Relaxed structures from a DFT study of interstitial H near the interface of SiO2 on Si(111)

They can include metastable forms and reference structures, such as a clean host or a free molecule. Learned potentials proposed many of the starting structures, and made any amorphous part.

A periodic cell (H7O85Si182, charge -1), relaxed in r2SCAN:
274
Lattice="11.5491 0 0 0 13.3358 0 -0.2515 0.7446 30.4363" pbc="T T T"
Si 7.599 0.217 0.647
Si 1.857 3.528 0.583
Si 9.573 3.609 0.55
Si 11.463 0.342 0.69
Si 1.83 10.299 0.735
Si 9.572 10.291 0.669
Si 5.581 10.363 0.677
Si 3.757 0.385 0.802
Si 5.642 3.611 0.768
Si 0.017 6.922 0.759
Si 3.709 6.943 0.751
Si 7.593 6.854 0.846
Si 7.627 2.495 1.345
Si 7.57 9.181 1.32
Si 9.551 12.511 1.449
Si 11.463 2.541 1.489
Si 1.862 5.732 1.525
Si 9.594 5.807 1.468
Si 3.736 9.17 1.51
Si 11.465 9.16 1.49
Si 1.829 12.535 1.466
Si 5.663 12.541 1.523
Si 3.733 2.556 1.625
Si 5.627 5.821 1.565
Si 7.63 2.484 3.748
Si 7.601 9.171 3.732
Si 11.446 2.5 3.841
Si 9.571 5.808 3.827
Si 11.462 9.158 3.841
Si 1.832 12.511 3.829
Si 9.542 12.499 3.812
Si 3.769 2.502 3.938
Si 1.854 5.803 3.867
Si 5.663 5.827 3.897
Si 3.759 9.167 3.858
Si 5.689 12.508 3.867
Si 1.82 1.386 4.648
Si 5.714 1.394 4.637
Si 9.528 1.382 4.612
Si 7.623 4.705 4.583
Si 1.835 8.036 4.623
Si 9.517 8.05 4.58
Si 5.697 8.067 4.615
Si 3.752 11.396 4.634
Si 7.619 11.373 4.594
Si 11.46 11.386 4.614
Si 3.758 4.715 4.704
Si 11.473 4.707 4.652
Si 7.628 4.713 6.947
Si 1.83 1.373 7.005
Si 5.714 1.379 6.989
Si 9.531 1.375 6.971
Si 3.771 4.715 7.034
Si 11.472 4.714 6.997
Si 1.844 8.047 6.972
Si 9.533 8.05 6.957
Si 5.702 8.062 6.975
Si 3.763 11.389 6.994
Si 7.625 11.37 6.959
Si 11.461 11.383 6.971
Si 7.621 0.25 7.768
Si 3.773 0.277 7.782
Si 11.446 0.261 7.779
Si 1.838 3.599 7.787
Si 5.714 3.604 7.761
Si 9.538 3.601 7.752
Si 3.773 6.947 7.766
Si 7.614 6.934 7.763
Si 11.465 6.945 7.758
Si 1.829 10.265 7.759
Si 5.696 10.28 7.768
Si 9.543 10.267 7.768
Si 7.623 0.247 10.12
Si 11.448 0.254 10.14
Si 1.848 3.6 10.134
Si 5.727 3.602 10.107
Si 9.546 3.605 10.101
Si -0.066 6.943 10.118
Si 3.779 6.937 10.116
Si 7.619 6.938 10.132
Si 1.829 10.254 10.112
Si 5.702 10.276 10.128
Si 9.551 10.27 10.135
Si 3.777 0.273 10.15
Si 3.796 2.521 10.895
Si 7.64 2.47 10.89
Si 11.456 2.489 10.891
Si 1.86 5.823 10.914
Si 5.688 5.812 10.915
Si 9.557 5.832 10.883
Si -0.09 9.148 10.95
Si 3.764 9.161 10.882
Si 7.628 9.167 10.922
Si 1.835 12.471 10.888
Si 5.702 12.488 10.942
Si 9.522 12.484 10.961
Si -0.082 2.489 13.235
Si 3.816 2.545 13.243
Si 7.661 2.465 13.239
Si 9.579 5.833 13.229
Si 3.765 9.156 13.223
Si 1.833 12.45 13.234
Si 1.879 5.82 13.278
Si 5.687 5.8 13.278
Si -0.097 9.136 13.327
Si 7.638 9.171 13.286
Si 5.707 12.488 13.309
Si 9.503 12.489 13.339
Si 1.886 1.375 13.858
Si 7.663 4.698 13.944
Si 5.715 1.406 14.03
Si -0.057 4.708 14.024
Si 5.695 8.047 13.964
Si 3.767 11.36 14.034
Si 9.57 1.39 14.121
Si 1.868 8.038 14.062
Si 9.512 8.012 14.129
Si -0.117 11.376 14.072
Si 3.768 4.73 14.197
Si 7.591 11.357 14.203
Si 1.93 1.349 16.143
Si 7.696 4.661 16.26
Si 5.696 8.043 16.282
Si 5.717 1.416 16.374
Si -0.023 4.722 16.371
Si 1.887 8.04 16.418
Si 3.745 11.343 16.382
Si 11.383 11.365 16.429
Si 9.604 1.412 16.514
Si 9.48 7.942 16.521
Si 7.557 11.333 16.632
Si 3.771 4.734 16.65
Si 3.803 13.583 17.042
Si 1.771 10.277 17.111
Si 0.063 13.624 17.074
Si 1.801 3.459 17.162
Si 5.804 3.644 17.175
Si 9.62 3.682 17.25
Si 7.454 6.792 17.172
Si -0.037 6.934 17.181
Si 7.609 13.651 17.186
Si 3.855 7.053 17.328
Si 5.561 10.157 17.295
Si 9.507 10.155 17.305
H 3.766 13.606 18.521
O 0.52 0.46 18.661
O 1.467 3.017 18.737
O 6.933 6.471 18.731
O 1.652 10.313 18.745
O 7.425 0.552 18.811
O 6.158 3.876 18.782
O 9.745 3.91 18.89
O 4.138 7.444 18.934
O 5.244 9.854 18.911
O 9.605 9.901 18.949
Si 0.17 6.833 19.512
Si 1.177 1.645 19.553
Si 6.58 5.174 19.67
H 1.209 5.847 19.887
Si 4.54 8.729 19.878
O 8.03 11.655 19.992
O 10.254 6.287 20.051
O 0.607 8.29 20.136
O 2.553 1.131 20.223
Si 9.542 4.825 20.227
Si 1.616 9.571 20.172
Si 8.035 13.258 20.153
Si 8.928 10.36 20.344
O 9.525 13.815 20.382
O 7.947 4.898 20.488
O 3.143 9.199 20.547
O 5.325 5.385 20.682
O 0.135 1.897 20.755
O 7.989 9.232 21.01
O 5.537 8.492 21.155
O 1.113 10.662 21.242
O 10.047 10.718 21.429
O 7.168 13.659 21.417
Si 10.631 0.902 21.476
O 4.766 1.342 21.538
O 10.188 4.17 21.535
Si 3.168 1.458 21.672
Si 6.737 9.17 22.038
Si -0.133 11.286 22.043
O -0.179 12.898 21.978
O 2.759 2.96 22.131
Si 5.207 5.517 22.295
Si 6.029 0.836 22.396
O 1.381 6.749 22.616
O 6.356 10.654 22.569
O 10.018 1.806 22.681
O 6.653 6.115 22.683
O 3.943 6.431 22.769
O 2.579 13.756 22.774
Si 10.475 3.363 22.894
H 0.601 7.159 22.997
O 5.154 4.101 23.071
O 6.656 2.005 23.298
O 0.473 3.398 23.26
O 7.149 8.427 23.437
O 5.561 12.981 23.356
Si 2.04 3.357 23.539
Si 2.564 6.308 23.64
O -0.024 10.806 23.566
Si 6.054 11.548 23.883
Si 7.043 6.917 24.017
Si 6.052 3.251 24.11
O 9.762 4.081 24.134
O 2.503 4.77 24.107
Si 2.247 0.648 24.355
O 2.407 2.23 24.638
O 8.426 6.342 24.663
O 0.725 13.593 24.675
O 7.279 4.048 24.759
O 4.835 10.953 24.755
O 2.301 10.75 24.901
O 7.339 11.735 24.86
H 9.866 13.007 24.892
O 5.791 6.684 25.038
O 2.369 7.126 25.031
Si 0.707 10.524 24.97
Si 8.675 4.773 25.083
O 3.292 13.123 25.221
O 5.12 2.78 25.333
O 0.536 8.965 25.301
Si 3.543 11.557 25.52
Si 11.108 13.029 25.662
Si 1.454 7.908 26.116
O 0.061 11.521 26.062
Si 7.549 11.971 26.455
O 9.099 4.612 26.632
Si 5.714 6.313 26.621
O 7.557 13.539 26.832
Si 5.162 3.247 26.889
O 5.764 4.743 26.947
O 8.943 11.27 26.891
O 0.339 7.1 26.989
O 10.91 13.925 26.974
O 3.751 11.388 27.117
O 7.034 7.047 27.154
O 2.453 8.603 27.189
H 3.914 0.673 27.324
O 4.349 6.829 27.272
O 6.356 11.265 27.259
O 3.717 3.133 27.572
O 1.626 1.504 27.748
O 6.113 2.244 27.711
O 11.057 3.131 27.667
O 10.627 9.353 27.793
O 8.666 2.328 27.879
Si 9.552 3.67 27.885
Si 7.413 1.348 27.97
Si 0.056 1.641 28.004
Si 3.737 8.096 28.042
Si 5.004 10.836 27.995
Si 3.185 1.678 28.086
O 9.46 7.038 28.108
Si 10.905 7.766 28.101
O 4.885 9.23 28.056
Si 9.316 10.26 28.099
Si 7.964 7.621 28.308
O 8.068 9.235 28.28
O 9.36 4.402 29.321
O 7.317 14.034 29.445
O 11.179 1.152 29.484
O 1.642 4.021 29.481
O 3.339 7.705 29.541
O 9.483 11.116 29.455
O 5.031 11.39 29.503
O 3.532 1.333 29.62
O 0.005 7.634 29.561
H 5.278 4.418 29.721
O 7.256 7.203 29.679
H 1.59 11.012 29.677

A periodic cell (H7O85Si182, charge -1), relaxed in r2SCAN:
274
Lattice="11.5491 0 0 0 13.3358 0 -0.2515 0.7446 30.4363" pbc="T T T"
Si 9.501 3.651 0.56
Si 7.593 0.228 0.677
Si 11.371 0.294 0.704
Si 0 6.923 0.736
Si 3.724 6.948 0.742
Si 1.81 10.275 0.698
Si 5.568 10.341 0.696
Si 9.544 10.261 0.677
Si 1.906 3.491 0.766
Si 5.648 3.628 0.813
Si 7.585 6.882 0.847
Si 3.762 0.384 0.923
Si 7.616 2.486 1.404
Si 11.414 2.522 1.431
Si 7.552 9.186 1.364
Si 1.792 12.523 1.402
Si 1.864 5.748 1.5
Si 9.578 5.83 1.476
Si 3.713 9.168 1.518
Si 11.454 9.153 1.495
Si 5.675 12.518 1.536
Si 9.503 12.465 1.5
Si 5.633 5.842 1.581
Si 3.787 2.545 1.747
Si 7.623 2.487 3.793
Si 11.445 2.505 3.815
Si 9.563 5.816 3.834
Si 11.452 9.148 3.845
Si 7.589 9.168 3.763
Si 1.829 12.513 3.795
Si 9.521 12.486 3.849
Si 1.85 5.785 3.861
Si 5.666 5.832 3.914
Si 3.747 9.16 3.864
Si 5.67 12.507 3.89
Si 3.767 2.495 4.043
Si 1.803 1.369 4.642
Si 9.536 1.377 4.603
Si 7.627 4.709 4.594
Si 11.468 4.704 4.638
Si 1.829 8.023 4.608
Si 5.688 8.066 4.623
Si 9.514 8.05 4.589
Si 3.737 11.387 4.624
Si 7.604 11.364 4.614
Si 11.462 11.376 4.596
Si 5.726 1.379 4.667
Si 3.765 4.729 4.718
Si 1.822 1.359 7.003
Si 5.715 1.367 7.013
Si 9.544 1.372 6.967
Si 3.772 4.713 7.046
Si 7.632 4.71 6.956
Si 11.475 4.703 6.989
Si 1.844 8.028 6.962
Si 9.536 8.042 6.962
Si 5.701 8.054 6.981
Si 3.757 11.378 6.988
Si 7.619 11.36 6.973
Si 11.469 11.373 6.96
Si 9.547 3.593 7.744
Si 11.469 6.931 7.747
Si 1.832 10.246 7.743
Si 7.634 0.241 7.76
Si 11.449 0.244 7.774
Si 3.77 0.263 7.773
Si 1.841 3.585 7.773
Si 5.721 3.597 7.755
Si 3.775 6.941 7.766
Si 7.618 6.928 7.76
Si 5.692 10.271 7.763
Si 9.551 10.26 7.754
Si 3.784 0.256 10.141
Si 1.858 3.583 10.122
Si 5.74 3.588 10.1
Si 9.561 3.591 10.094
Si -0.052 6.925 10.107
Si 3.79 6.922 10.113
Si 7.632 6.924 10.128
Si 1.84 10.232 10.098
Si 5.711 10.261 10.121
Si 9.566 10.255 10.122
Si 7.638 13.569 10.113
Si 11.458 13.571 10.134
Si -0.078 2.47 10.877
Si 3.809 2.504 10.877
Si 7.657 2.455 10.875
Si 1.872 5.804 10.899
Si 5.703 5.797 10.901
Si 9.574 5.817 10.872
Si -0.078 9.128 10.934
Si 3.777 9.144 10.871
Si 7.642 9.153 10.904
Si 1.847 12.448 10.871
Si 5.715 12.474 10.92
Si 9.536 12.465 10.948
Si 7.678 2.447 13.224
Si -0.064 2.47 13.222
Si 3.83 2.527 13.226
Si 9.597 5.816 13.221
Si 3.778 9.137 13.212
Si 1.843 12.428 13.219
Si 1.893 5.8 13.263
Si 5.704 5.782 13.263
Si -0.084 9.115 13.313
Si 7.654 9.153 13.269
Si 5.719 12.471 13.288
Si 9.516 12.47 13.325
Si 1.903 1.352 13.836
Si 7.68 4.679 13.926
Si 5.712 8.028 13.944
Si 5.732 1.387 14.006
Si -0.038 4.686 14.013
Si 1.883 8.018 14.043
Si 3.781 11.341 14.014
Si 9.589 1.371 14.104
Si 9.526 7.995 14.118
Si -0.106 11.354 14.057
Si 3.786 4.712 14.173
Si 7.603 11.338 14.178
Si 1.946 1.328 16.122
Si 7.711 4.643 16.243
Si 5.731 1.396 16.349
Si 5.71 8.025 16.264
Si -0.002 4.694 16.363
Si 1.902 8.021 16.399
Si 3.755 11.327 16.363
Si 11.389 11.345 16.418
Si 9.623 1.392 16.499
Si 9.49 7.927 16.515
Si 3.791 4.716 16.623
Si 7.564 11.316 16.606
Si 3.818 13.566 17.027
Si 1.831 3.436 17.145
Si 5.819 3.622 17.15
Si 1.781 10.259 17.087
Si 0.083 13.604 17.061
Si 9.633 3.662 17.232
Si 7.463 6.772 17.159
Si -0.024 6.913 17.159
Si 7.623 13.631 17.158
Si 3.868 7.032 17.306
Si 5.57 10.14 17.272
Si 9.505 10.143 17.3
H 3.778 13.599 18.509
O 1.538 2.985 18.733
O 6.93 6.449 18.722
O 1.66 10.3 18.726
O 0.545 13.774 18.655
O 7.432 0.532 18.79
O 6.16 3.848 18.767
O 9.743 3.892 18.881
O 4.149 7.422 18.921
O 5.253 9.839 18.896
O 9.565 9.916 18.957
Si 1.2 1.624 19.541
Si 0.165 6.818 19.485
Si 6.576 5.148 19.648
H 1.194 5.832 19.892
Si 4.54 8.715 19.851
O 10.245 6.28 20.033
O 0.6 8.278 20.119
Si 1.618 9.551 20.144
O 7.981 11.656 20.059
Si 8.032 13.263 20.141
Si 9.532 4.819 20.201
O 2.539 1.085 20.278
Si 8.909 10.369 20.358
O 9.542 13.777 20.355
O 7.939 4.882 20.482
O 3.143 9.176 20.53
O 0.134 1.91 20.722
O 5.318 5.344 20.673
O 5.529 8.49 21.146
O 7.992 9.242 21.067
O 1.122 10.641 21.226
Si 10.645 0.896 21.433
O 10.05 10.739 21.423
O 7.191 13.75 21.401
O 10.175 4.173 21.523
O 4.771 1.411 21.552
Si 3.171 1.467 21.7
O -0.134 12.909 21.949
Si 6.705 9.175 22.046
Si -0.115 11.295 22.008
O 2.715 2.962 22.146
Si 5.184 5.502 22.274
Si 6.041 0.883 22.383
O 10.016 1.784 22.646
O 1.374 6.796 22.599
O 6.31 10.653 22.594
O 6.626 6.098 22.678
O 3.929 6.431 22.75
Si 10.437 3.347 22.867
O 2.66 13.775 22.858
H 0.591 7.217 22.959
O 5.109 4.106 23.102
O 6.652 2.028 23.336
O 0.423 3.413 23.29
O 5.568 13.014 23.326
Si 1.992 3.384 23.538
O 7.071 8.423 23.46
O -0.004 10.842 23.545
Si 2.549 6.335 23.615
Si 6.036 11.586 23.88
Si 7.002 6.906 24.008
Si 6.019 3.265 24.13
O 9.677 4.027 24.109
O 2.455 4.803 24.095
Si 2.275 0.704 24.415
O 8.411 6.351 24.616
O 2.367 2.294 24.677
O 0.75 13.613 24.685
O 7.215 4.076 24.819
O 4.819 11.052 24.795
H 9.858 13.072 24.838
O 2.295 10.879 24.931
O 7.326 11.774 24.857
O 2.38 7.147 25.017
Si 0.713 10.577 24.951
Si 8.64 4.789 25.05
O 5.779 6.617 25.06
O 0.581 9.016 25.286
O 5.079 2.759 25.356
O 3.301 13.244 25.377
Si 3.541 11.652 25.581
Si 11.095 13.05 25.612
O 0.008 11.544 26.039
Si 1.474 7.942 26.096
Si 7.516 12.009 26.451
O 9.099 4.701 26.598
Si 5.718 6.249 26.642
O 7.447 13.586 26.831
Si 5.033 3.226 26.895
O 8.929 11.361 26.905
O 10.906 13.95 26.932
O 5.738 4.669 27.017
O 0.346 7.146 26.97
O 7.054 6.947 27.168
O 2.486 8.607 27.173
O 3.747 11.428 27.172
O 4.362 6.794 27.293
O 6.346 11.28 27.262
O 3.531 3.302 27.484
O 8.301 2.525 27.743
O 5.742 2.073 27.82
O 10.831 3.114 27.801
O 10.614 9.396 27.772
Si 9.343 3.747 27.884
Si 7.225 1.372 27.971
O 1.477 1.748 28.009
Si 3.758 8.089 28.035
O 4.903 9.225 28.037
Si 5.008 10.834 28.011
Si -0.142 1.626 28.066
O 9.47 7.067 28.106
Si 10.905 7.813 28.081
O 8.043 9.239 28.139
Si 9.284 10.287 28.069
Si 7.963 7.631 28.283
Si 2.579 2.723 28.63
H 4.481 1.57 29.099
O 9.164 4.458 29.323
O 7.278 0.763 29.454
O 10.947 1.045 29.487
O 3.595 1.643 29.527
O 0.016 7.655 29.534
O 3.346 7.695 29.526
O 9.411 11.089 29.457
O 5.042 11.387 29.515
O 1.966 3.853 29.577
H 1.566 10.975 29.64
O 7.251 7.281 29.667
H 5.218 4.372 29.763

A periodic cell (H7O85Si182, charge -1), relaxed in r2SCAN:
274
Lattice="11.5491 0 0 0 13.3358 0 -0.2515 0.7446 30.4363" pbc="T T T"
Si 1.847 10.235 0.369
Si 9.526 3.616 0.573
Si 7.604 0.19 0.66
Si 11.47 0.253 0.687
Si 9.613 10.24 0.685
Si 5.58 10.314 0.701
Si 3.724 0.359 0.77
Si 1.941 3.463 0.758
Si 5.653 3.59 0.832
Si 0.024 6.929 0.752
Si 3.735 6.956 0.756
Si 7.603 6.846 0.855
Si 7.587 9.166 1.347
Si 7.63 2.454 1.401
Si 11.45 2.485 1.434
Si 1.841 12.385 1.38
Si 1.882 5.725 1.499
Si 9.606 5.807 1.483
Si 0.031 9.184 1.456
Si 3.65 9.201 1.474
Si 5.649 12.518 1.488
Si 9.546 12.465 1.464
Si 5.637 5.816 1.583
Si 3.797 2.473 1.748
Si 7.613 9.145 3.75
Si 7.636 2.462 3.791
Si 11.467 2.484 3.814
Si 9.578 5.798 3.84
Si 3.773 9.142 3.823
Si 11.469 9.131 3.807
Si 1.842 12.486 3.761
Si 5.677 12.488 3.846
Si 9.549 12.469 3.821
Si 1.864 5.775 3.859
Si 5.679 5.817 3.914
Si 3.779 2.476 4.04
Si 1.816 1.339 4.65
Si 9.549 1.357 4.606
Si 7.634 4.69 4.6
Si 11.481 4.686 4.646
Si 1.846 8.022 4.601
Si 9.535 8.038 4.593
Si 5.699 8.057 4.627
Si 3.744 11.368 4.613
Si 7.613 11.357 4.587
Si 11.481 11.359 4.592
Si 5.731 1.354 4.67
Si 3.77 4.71 4.724
Si 1.827 1.351 7.009
Si 5.721 1.352 7.015
Si 9.549 1.359 6.97
Si 7.636 4.698 6.962
Si 11.48 4.693 6.995
Si 1.851 8.021 6.957
Si 5.711 8.042 6.984
Si 9.538 8.029 6.966
Si 3.764 11.368 6.977
Si 7.625 11.353 6.955
Si 11.47 11.362 6.954
Si 3.776 4.703 7.052
Si 1.834 10.241 7.748
Si 7.637 0.23 7.771
Si 11.452 0.233 7.786
Si 3.772 0.251 7.783
Si 1.842 3.577 7.792
Si 5.72 3.585 7.769
Si 9.548 3.583 7.757
Si 3.778 6.935 7.777
Si 7.621 6.918 7.778
Si 11.473 6.925 7.757
Si 5.696 10.263 7.767
Si 9.549 10.252 7.76
Si 1.85 3.583 10.139
Si 5.731 3.585 10.114
Si 9.552 3.589 10.107
Si -0.061 6.924 10.12
Si 3.781 6.922 10.125
Si 7.624 6.92 10.144
Si 1.831 10.233 10.105
Si 5.704 10.26 10.127
Si 9.554 10.256 10.13
Si 7.632 13.567 10.125
Si 11.45 13.57 10.146
Si 3.777 0.253 10.152
Si -0.09 2.47 10.897
Si 3.798 2.502 10.898
Si 7.646 2.454 10.896
Si 1.862 5.806 10.921
Si 5.691 5.795 10.922
Si 9.564 5.816 10.894
Si -0.089 9.131 10.948
Si 3.766 9.147 10.885
Si 7.631 9.153 10.923
Si 1.836 12.448 10.89
Si 5.706 12.473 10.94
Si 9.526 12.465 10.969
Si -0.082 2.474 13.242
Si 3.817 2.529 13.246
Si 7.664 2.45 13.245
Si 9.584 5.82 13.242
Si 3.764 9.143 13.227
Si 1.831 12.433 13.237
Si 1.878 5.804 13.285
Si 5.688 5.785 13.284
Si -0.099 9.121 13.329
Si 7.639 9.157 13.288
Si 5.708 12.475 13.308
Si 9.503 12.474 13.345
Si 1.886 1.358 13.859
Si 5.716 1.391 14.034
Si -0.055 4.691 14.04
Si 7.665 4.684 13.951
Si 5.695 8.034 13.964
Si 3.767 11.348 14.036
Si 9.572 1.375 14.132
Si 1.866 8.024 14.064
Si 9.511 8.001 14.142
Si 11.43 11.36 14.08
Si 3.768 4.715 14.198
Si 7.589 11.344 14.204
Si 1.927 1.336 16.144
Si 7.696 4.65 16.267
Si 5.691 8.033 16.282
Si 5.715 1.403 16.378
Si -0.02 4.703 16.391
Si 1.882 8.027 16.419
Si 3.74 11.335 16.383
Si 11.375 11.353 16.439
Si 9.604 1.398 16.528
Si 9.476 7.937 16.54
Si 3.773 4.722 16.649
Si 7.548 11.323 16.632
Si 3.798 13.574 17.048
Si 1.767 10.265 17.108
Si 0.066 13.611 17.086
Si 1.813 3.442 17.173
Si 5.803 3.631 17.176
Si 7.448 6.782 17.177
Si -0.04 6.921 17.188
Si 7.606 13.637 17.192
Si 9.617 3.669 17.262
Si 3.85 7.041 17.327
Si 5.553 10.146 17.296
Si 9.492 10.153 17.325
H 3.753 13.606 18.529
O 6.914 6.462 18.733
O 1.658 10.301 18.742
O 0.538 13.778 18.67
O 7.417 0.533 18.819
O 1.522 2.985 18.752
O 6.151 3.862 18.785
O 9.733 3.901 18.905
O 4.129 7.433 18.934
O 5.234 9.844 18.911
O 9.563 9.937 18.975
Si 0.159 6.824 19.519
Si 1.191 1.623 19.57
Si 6.562 5.164 19.671
H 1.196 5.84 19.905
Si 4.531 8.719 19.877
O 10.241 6.281 20.055
O 0.591 8.288 20.132
O 7.971 11.663 20.083
Si 9.523 4.823 20.235
Si 1.61 9.562 20.169
Si 8.027 13.271 20.174
O 2.533 1.078 20.287
Si 8.902 10.376 20.384
O 9.543 13.778 20.361
O 7.928 4.897 20.493
O 3.134 9.183 20.551
O 0.121 1.91 20.74
O 5.301 5.369 20.678
O 7.989 9.23 21.059
O 5.53 8.482 21.152
O 1.109 10.66 21.232
O 10.042 10.739 21.448
O 7.206 13.781 21.432
Si 10.632 0.897 21.458
O 4.772 1.389 21.543
O 10.157 4.175 21.553
Si 3.174 1.454 21.713
Si -0.123 11.297 22.041
O -0.15 12.911 21.972
O 2.717 2.952 22.145
Si 6.712 9.162 22.057
Si 5.175 5.517 22.288
Si 6.029 0.877 22.408
O 1.36 6.812 22.611
O 6.318 10.642 22.584
O 9.994 1.788 22.659
O 6.621 6.111 22.677
O 3.919 6.444 22.755
Si 10.434 3.345 22.899
O 2.667 13.762 22.865
H 0.594 7.245 22.995
O 5.104 4.109 23.08
O 0.428 3.389 23.281
O 5.567 12.984 23.318
O 6.597 2.016 23.384
Si 1.997 3.373 23.543
O 7.091 8.417 23.464
Si 2.539 6.34 23.625
O 0.004 10.823 23.563
Si 6.042 11.563 23.884
Si 7.011 6.898 24.019
O 2.444 4.802 24.081
Si 5.983 3.281 24.153
O 9.7 4.026 24.15
Si 2.291 0.691 24.43
O 8.418 6.341 24.625
O 2.379 2.283 24.673
O 0.768 13.594 24.686
O 7.218 4.076 24.787
O 4.815 11.021 24.775
O 7.34 11.743 24.849
H 9.867 13.101 24.86
O 2.371 7.149 25.023
Si 0.709 10.58 24.986
O 2.29 10.876 24.961
Si 8.634 4.778 25.075
O 5.785 6.612 25.061
O 0.577 9.017 25.318
O 5.026 2.858 25.379
O 3.328 13.226 25.376
Si 3.558 11.633 25.591
Si 11.105 13.074 25.636
O -0.015 11.554 26.049
Si 1.472 7.935 26.118
Si 7.542 11.957 26.45
O 9.054 4.679 26.628
Si 5.735 6.269 26.654
O 7.493 13.523 26.842
O 10.933 0.678 26.925
Si 5.092 3.259 26.949
O 8.95 11.292 26.898
O 5.828 4.704 27.042
O 0.348 7.121 26.976
O 7.04 7.047 27.156
O 2.484 8.588 27.199
O 6.377 11.195 27.233
O 3.798 11.392 27.168
O 4.358 6.784 27.284
O 3.638 3.359 27.611
O 5.894 2.11 27.737
O 8.454 2.417 27.772
O 10.896 3.185 27.805
O 10.634 9.365 27.799
O 1.543 1.868 27.868
Si 9.378 3.723 27.901
Si 7.29 1.339 27.962
Si -0.048 1.696 28.033
Si 5.043 10.798 28.019
H 1.757 12.843 27.961
O 9.468 7.045 28.098
Si 10.91 7.779 28.095
Si 3.756 8.063 28.055
O 4.905 9.193 28.081
Si 9.32 10.273 28.104
Si 7.972 7.627 28.309
O 8.077 9.238 28.268
H 1.469 12.275 28.345
Si 2.67 2.672 28.699
O 9.166 4.429 29.344
O 7.328 0.729 29.45
O 11.095 1.103 29.475
O 0.01 7.59 29.55
O 3.36 7.633 29.544
O 9.469 11.114 29.466
O 5.133 11.361 29.515
O 3.462 1.581 29.607
O 1.974 3.847 29.59
O 7.269 7.209 29.683
H 5.248 4.351 29.784
